Relaxed structures: Pnma BaCl2(001) on P63/m AcBr3(10-10)

1 cell of BaCl2(001) on 1 of AcBr3(10-10), with [010] along [0001]; the film is strained by +3.3% and +0.0% in the plane and −1.2% along its normal. The learned potential PET-MAD placed the film on the substrate, for up to three pairs of terminations. DFT then relaxed up to 6 Å on each side of the interface, with the rest of the substrate held and the rest of the film rigid, and the same atoms of each slab alone.

The interface (6 Ac, 8 Ba, 18 Br and 16 Cl atoms), relaxed in r2SCAN+rVV10:
48
Lattice="4.706 0 0 0 8.0832 0 0 0 51.2" pbc="T T F"
Br 3.527 5.131 6.646
Br 3.53 1.901 8.07
Ac 1.177 4.107 8.48
Br 1.174 7.277 8.687
Br 3.533 4.882 10.479
Ac 3.524 0.008 10.672
Br 1.177 2.155 10.999
Br 1.177 6.784 12.389
Br 3.53 1.299 13.589
Br 3.53 5.933 15.064
Ac 1.177 0 15.322
Br 1.177 3.19 15.664
Br 3.53 0.852 17.314
Ac 3.53 4.042 17.656
Br 1.177 6.192 17.914
Br 1.177 2.743 19.389
Br 3.53 5.34 20.589
Br 3.528 1.899 22.047
Ac 1.174 4.048 22.293
Br 1.174 7.233 22.604
Br 3.526 4.87 24.295
Ac 3.525 0.049 24.647
Br 1.173 2.115 24.862
Br 1.171 6.71 26.161
Cl 3.523 0.619 27.807
Cl 1.167 3.506 27.907
Ba 3.52 5.382 28.155
Cl 1.167 6.516 29.766
Ba 1.172 1.45 30.08
Cl 3.521 3.678 30.758
Cl 3.52 7.762 32.087
Ba 1.169 5.464 32.6
Cl 1.167 2.314 33.07
Cl 3.522 4.549 34.346
Ba 3.521 1.397 34.812
Cl 1.169 7.213 35.286
Cl 1.169 3.169 36.784
Ba 3.52 5.436 37.257
Cl 3.522 0.504 37.721
Cl 1.167 6.353 38.997
Ba 1.169 1.42 39.466
Cl 3.521 3.676 39.943
Cl 3.516 7.738 41.406
Ba 1.157 5.499 42.047
Cl 1.162 2.411 42.325
Ba 3.514 1.401 43.914
Cl 3.515 4.539 43.873
Cl 1.164 7.662 44.562

The strained slab of Pnma BaCl2(001) alone (8 Ba and 16 Cl atoms), relaxed in r2SCAN+rVV10:
24
Lattice="4.706 0 0 0 8.0832 0 0 0 30.24" pbc="T T F"
Cl 1.167 3.638 6.592
Ba 3.521 5.459 7.238
Cl 3.523 0.509 7.277
Cl 1.169 6.468 8.829
Ba 1.17 1.478 9.101
Cl 3.521 3.706 9.742
Cl 3.521 7.732 11.213
Ba 1.171 5.481 11.687
Cl 1.169 2.331 12.157
Cl 3.524 4.565 13.433
Ba 3.522 1.413 13.899
Cl 1.171 7.229 14.372
Cl 1.171 3.186 15.871
Ba 3.522 5.452 16.344
Cl 3.524 0.52 16.808
Cl 1.169 6.369 18.084
Ba 1.17 1.436 18.552
Cl 3.523 3.692 19.03
Cl 3.518 7.754 20.492
Ba 1.159 5.515 21.134
Cl 1.164 2.427 21.412
Ba 3.515 1.417 23.001
Cl 3.517 4.555 22.959
Cl 1.166 7.678 23.648
